Relaxed structures: P63mc ZnO(0001)A on R-3m MgAl2Se4(0001)

4 cells of ZnO(0001)A on 3 of MgAl2Se4(0001), with [2-1-10] along [10-10]; the film is strained by +3.8% and +3.8% in the plane and −4.2% along its normal. The learned potential PET-MAD placed the film on the substrate, for up to three pairs of terminations. DFT then relaxed up to 6 Å on each side of the interface, with the rest of the substrate held and the rest of the film rigid, and the same atoms of each slab alone.

The interface (12 Al, 6 Mg, 36 O, 24 Se and 36 Zn atoms), relaxed in r2SCAN+rVV10:
114
Lattice="0 6.7102 0 -5.8112 -3.3551 0 0 0 60.48" pbc="T T F"
Se -5.808 1.104 7.6
Se -1.934 1.104 7.6
Se -3.871 4.459 7.6
Al -5.809 -1.133 8.66
Al -3.872 2.222 8.66
Al -1.934 5.577 8.66
Se -5.81 -1.119 10.944
Se -3.873 2.236 10.944
Se -1.936 5.591 10.944
Mg -3.874 -2.237 12.378
Mg -1.937 1.118 12.378
Mg 0 4.473 12.378
Se -3.874 0 13.81
Se 0 0 13.81
Se -1.937 3.355 13.81
Al -3.874 0 16.095
Al 0 0 16.095
Al -1.937 3.355 16.095
Se -3.874 -2.237 17.147
Se -1.937 1.118 17.147
Se 0 4.474 17.147
Se -3.874 0 20.465
Se 0 0 20.465
Se -1.937 3.355 20.465
Al -3.874 -2.237 21.517
Al -1.937 1.118 21.517
Al 0 4.473 21.517
Se -3.874 -2.237 23.802
Se -1.937 1.118 23.802
Se 0 4.474 23.802
Mg -3.874 0 25.235
Mg 0 0 25.235
Mg -1.937 3.355 25.235
Se -5.809 -1.121 26.541
Se -1.934 5.591 26.52
Se -3.87 2.235 27.02
Al -5.807 -1.119 28.807
Al -1.934 5.591 28.781
Al -3.87 2.236 29.522
Se -3.862 -0.304 29.89
Se -0.263 0.143 29.888
Se -1.675 3.513 29.889
O -3.87 2.238 31.293
Zn -3.003 0.659 32.431
Zn -5.676 2.282 32.43
Zn -2.934 3.785 32.431
O -1.934 -1.113 32.834
Zn -5.808 -1.113 32.897
O -4.823 -2.732 33.113
O -4.899 0.55 33.114
O -1.892 2.199 33.113
Zn -1.934 -1.113 34.855
Zn -4.838 0.594 35.089
Zn -1.96 2.229 35.089
Zn -4.816 3.903 35.088
O -5.808 -1.113 35.534
O -2.899 0.533 35.525
O -2.877 3.939 35.525
O -0.027 5.61 35.525
Zn -5.808 -1.114 37.515
Zn -2.902 0.564 37.515
Zn -5.808 2.241 37.515
Zn -2.902 3.919 37.515
O -4.84 -2.791 38.011
O -1.935 -1.113 38.011
O -4.84 0.564 38.011
O -1.935 2.242 38.011
Zn -4.839 -2.792 40.007
Zn -1.934 -1.114 40.007
Zn -4.839 0.563 40.007
Zn -1.934 2.241 40.007
O -5.807 -1.114 40.502
O -2.902 0.563 40.502
O -5.807 2.241 40.502
O -2.902 3.918 40.502
Zn -5.808 -1.114 42.498
Zn -2.902 0.564 42.498
Zn -5.808 2.241 42.498
Zn -2.902 3.919 42.498
O -4.84 -2.791 42.994
O -1.935 -1.113 42.994
O -4.84 0.564 42.994
O -1.935 2.242 42.994
Zn -4.839 -2.792 44.991
Zn -1.934 -1.114 44.991
Zn -4.839 0.563 44.991
Zn -1.934 2.241 44.991
O -5.807 -1.114 45.485
O -2.902 0.563 45.485
O -5.807 2.241 45.485
O -2.902 3.918 45.485
Zn -5.808 -1.114 47.481
Zn -2.902 0.564 47.481
Zn -5.808 2.241 47.481
Zn -2.902 3.919 47.481
O -4.84 -2.791 47.977
O -1.935 -1.113 47.977
O -4.84 0.564 47.977
O -1.935 2.242 47.977
Zn -4.855 -2.766 49.957
Zn -1.936 -1.116 49.956
Zn -4.854 0.537 49.957
Zn -1.904 2.241 49.958
O -5.808 -1.113 50.45
O -2.893 0.549 50.488
O -2.894 3.934 50.491
O -0.015 5.598 50.487
Zn -3.065 0.852 52.424
Zn -5.475 2.242 52.422
Zn -3.068 3.634 52.428
Zn -5.806 -1.111 52.5
O -4.857 -2.759 52.9
O -4.855 0.536 52.903
O -1.898 2.245 52.901

The strained slab of P63mc ZnO(0001)A alone (36 O and 36 Zn atoms), relaxed in r2SCAN+rVV10:
72
Lattice="0 6.7102 0 -5.8112 -3.3551 0 0 0 34.56" pbc="T T F"
O -3.87 2.243 6.514
Zn -3.006 0.744 7.521
Zn -5.601 2.243 7.522
Zn -3.005 3.742 7.522
O -1.935 -1.113 7.866
Zn -5.808 -1.113 8.132
O -4.87 -2.738 8.276
O -4.87 0.512 8.275
O -1.873 2.242 8.276
Zn -1.934 -1.115 9.918
Zn -4.822 0.595 10.244
Zn -1.97 2.24 10.245
Zn -4.822 3.887 10.245
O -5.808 -1.114 10.683
O -2.881 0.526 10.663
O -2.881 3.955 10.663
O -0.04 5.596 10.663
Zn -5.807 -1.116 12.656
Zn -2.901 0.561 12.656
Zn -5.807 2.239 12.656
Zn -2.901 3.916 12.656
O -4.84 -2.793 13.152
O -1.934 -1.116 13.152
O -4.84 0.562 13.152
O -1.934 2.239 13.152
Zn -4.839 0.561 15.148
Zn -1.933 2.238 15.148
Zn -4.839 3.916 15.148
Zn -1.933 5.593 15.148
O -5.807 -1.117 15.643
O -2.901 0.561 15.643
O -5.807 2.238 15.643
O -2.901 3.916 15.643
Zn -5.807 -1.116 17.639
Zn -2.901 0.561 17.639
Zn -5.807 2.239 17.639
Zn -2.901 3.916 17.639
O -4.84 -2.793 18.135
O -1.934 -1.116 18.135
O -4.84 0.562 18.135
O -1.934 2.239 18.135
Zn -4.839 0.561 20.131
Zn -1.933 2.238 20.131
Zn -4.839 3.916 20.131
Zn -1.933 5.593 20.131
O -5.807 -1.117 20.626
O -2.901 0.561 20.626
O -5.807 2.238 20.626
O -2.901 3.916 20.626
Zn -5.807 -1.116 22.622
Zn -2.901 0.561 22.622
Zn -5.807 2.239 22.622
Zn -2.901 3.916 22.622
O -4.84 -2.793 23.118
O -1.934 -1.116 23.118
O -4.84 0.562 23.118
O -1.934 2.239 23.118
Zn -4.854 -2.769 25.099
Zn -4.854 0.534 25.098
Zn -1.903 2.238 25.099
Zn -1.935 5.592 25.097
O -5.807 -1.115 25.591
O -2.892 0.546 25.629
O -2.894 3.932 25.632
O -0.014 5.595 25.628
Zn -5.805 -1.114 27.641
Zn -3.064 0.849 27.565
Zn -5.475 2.239 27.563
Zn -3.067 3.631 27.569
O -4.856 -2.762 28.041
O -4.854 0.533 28.044
O -1.897 2.243 28.042

The interface (12 Al, 6 Mg, 36 O, 24 Se and 36 Zn atoms), relaxed in r2SCAN+rVV10:
114
Lattice="0 6.7102 0 -5.8112 -3.3551 0 0 0 60.48" pbc="T T F"
Se -5.808 1.104 7.163
Se -1.934 1.104 7.163
Se -3.871 4.459 7.163
Al -5.809 -1.133 8.223
Al -3.872 2.222 8.223
Al -1.934 5.577 8.223
Se -5.81 -1.119 10.507
Se -3.873 2.236 10.507
Se -1.936 5.591 10.507
Mg -3.874 -2.237 11.941
Mg -1.937 1.118 11.941
Mg 0 4.473 11.941
Se -3.874 0 13.373
Se 0 0 13.373
Se -1.937 3.355 13.373
Al -3.874 0 15.658
Al 0 0 15.658
Al -1.937 3.355 15.658
Se -3.874 -2.237 16.71
Se -1.937 1.118 16.71
Se 0 4.474 16.71
Se -3.874 0 20.028
Se 0 0 20.028
Se -1.937 3.355 20.028
Al -3.874 -2.237 21.08
Al -1.937 1.118 21.08
Al 0 4.473 21.08
Se -3.874 -2.237 23.365
Se -1.937 1.118 23.365
Se 0 4.474 23.365
Mg -3.874 0 24.798
Mg 0 0 24.798
Mg -1.937 3.355 24.798
Se -3.874 2.234 26.194
Se 0 2.235 26.222
Se -1.937 5.59 26.269
Al -3.87 2.227 28.472
Al -0.003 2.227 28.504
Al -1.939 5.576 28.563
Se -3.892 0.014 29.556
Se -5.78 3.344 29.551
Se -1.952 3.315 29.562
Zn -4.774 0.379 32.354
Zn -1.928 2.216 32.371
Zn -4.95 3.768 32.355
O -3.885 2.123 32.543
O -3.989 -1.326 32.568
O -1.009 0.574 32.576
O -0.844 3.748 32.576
Zn -3.829 -1.277 34.506
Zn -1.039 0.41 34.512
Zn -0.968 3.861 34.513
Zn -3.885 2.119 34.636
O -4.821 0.429 35.051
O -1.953 2.148 35.05
O -4.877 3.776 35.051
O -1.948 5.47 35.095
Zn -4.851 0.438 37.047
Zn -1.946 2.116 37.047
Zn -4.851 3.793 37.047
Zn -1.946 5.471 37.047
O -3.884 -1.239 37.542
O -0.978 0.439 37.542
O -3.884 2.116 37.542
O -0.978 3.794 37.542
Zn -3.883 -1.24 39.539
Zn -0.977 0.438 39.539
Zn -3.883 2.115 39.539
Zn -0.977 3.793 39.539
O -4.851 0.438 40.034
O -1.945 2.115 40.034
O -4.851 3.793 40.034
O -1.945 5.471 40.034
Zn -4.851 0.438 42.03
Zn -1.946 2.116 42.03
Zn -4.851 3.793 42.03
Zn -1.946 5.471 42.03
O -3.884 -1.239 42.526
O -0.978 0.439 42.526
O -3.884 2.116 42.526
O -0.978 3.794 42.526
Zn -3.883 -1.24 44.522
Zn -0.977 0.438 44.522
Zn -3.883 2.115 44.522
Zn -0.977 3.793 44.522
O -4.851 0.438 45.017
O -1.945 2.115 45.017
O -4.851 3.793 45.017
O -1.945 5.471 45.017
Zn -4.851 0.438 47.013
Zn -1.946 2.116 47.013
Zn -4.851 3.793 47.013
Zn -1.946 5.471 47.013
O -3.884 -1.239 47.509
O -0.978 0.439 47.509
O -3.884 2.116 47.509
O -0.978 3.794 47.509
Zn -3.854 -1.242 49.502
Zn -0.993 0.413 49.501
Zn -3.883 2.114 49.461
Zn -0.992 3.818 49.502
O -4.851 0.436 49.945
O -1.943 2.117 49.947
O -4.853 3.794 49.947
O -1.946 5.472 50.178
Zn -4.776 0.566 51.9
Zn -2.091 2.121 51.904
Zn -4.779 3.667 51.901
Zn -1.945 5.471 52.209
O -3.882 2.118 52.474
O -4.007 -1.237 52.577
O -0.914 0.55 52.576
O -0.913 3.689 52.571
Zn -0.006 2.12 53.334

The strained slab of P63mc ZnO(0001)A alone (36 O and 36 Zn atoms), relaxed in r2SCAN+rVV10:
72
Lattice="0 6.7102 0 -5.8112 -3.3551 0 0 0 34.56" pbc="T T F"
Zn -4.863 0.416 6.814
Zn -1.925 2.11 6.814
Zn -4.863 3.808 6.815
O -3.994 -1.243 7.001
O -0.923 0.527 7.001
O -3.884 2.111 6.968
O -0.923 3.692 7.001
Zn -3.828 -1.246 8.943
Zn -1.006 0.382 8.942
Zn -1.006 3.835 8.943
Zn -3.884 2.109 9.078
O -4.849 0.437 9.488
O -1.953 2.109 9.488
O -4.849 3.781 9.488
O -1.947 5.463 9.533
Zn -4.852 0.429 11.487
Zn -1.946 2.107 11.487
Zn -4.852 3.784 11.487
Zn -1.946 5.462 11.487
O -3.884 -1.248 11.982
O -0.979 0.429 11.982
O -3.884 2.107 11.982
O -0.979 3.785 11.982
Zn -3.883 -1.249 13.979
Zn -0.978 0.429 13.979
Zn -3.883 2.106 13.979
Zn -0.978 3.784 13.979
O -4.851 0.429 14.473
O -1.946 2.106 14.473
O -4.851 3.784 14.473
O -1.946 5.461 14.473
Zn -4.852 0.429 16.47
Zn -1.946 2.107 16.47
Zn -4.852 3.784 16.47
Zn -1.946 5.462 16.47
O -3.884 -1.248 16.965
O -0.979 0.429 16.965
O -3.884 2.107 16.965
O -0.979 3.785 16.965
Zn -3.883 -1.249 18.962
Zn -0.978 0.429 18.962
Zn -3.883 2.106 18.962
Zn -0.978 3.784 18.962
O -4.851 0.429 19.456
O -1.946 2.106 19.456
O -4.851 3.784 19.456
O -1.946 5.461 19.456
Zn -4.852 0.429 21.453
Zn -1.946 2.107 21.453
Zn -4.852 3.784 21.453
Zn -1.946 5.462 21.453
O -3.884 -1.248 21.948
O -0.979 0.429 21.948
O -3.884 2.107 21.948
O -0.979 3.785 21.948
Zn -3.855 -1.252 23.941
Zn -0.993 0.403 23.941
Zn -3.883 2.105 23.9
Zn -0.992 3.808 23.942
O -4.851 0.427 24.384
O -1.944 2.107 24.386
O -4.854 3.784 24.386
O -1.946 5.463 24.618
Zn -4.776 0.557 26.34
Zn -2.091 2.112 26.344
Zn -4.779 3.657 26.341
Zn -1.945 5.462 26.648
O -3.883 2.109 26.914
O -4.008 -1.247 27.017
O -0.914 0.541 27.016
O -0.913 3.68 27.011
Zn -0.006 2.111 27.774
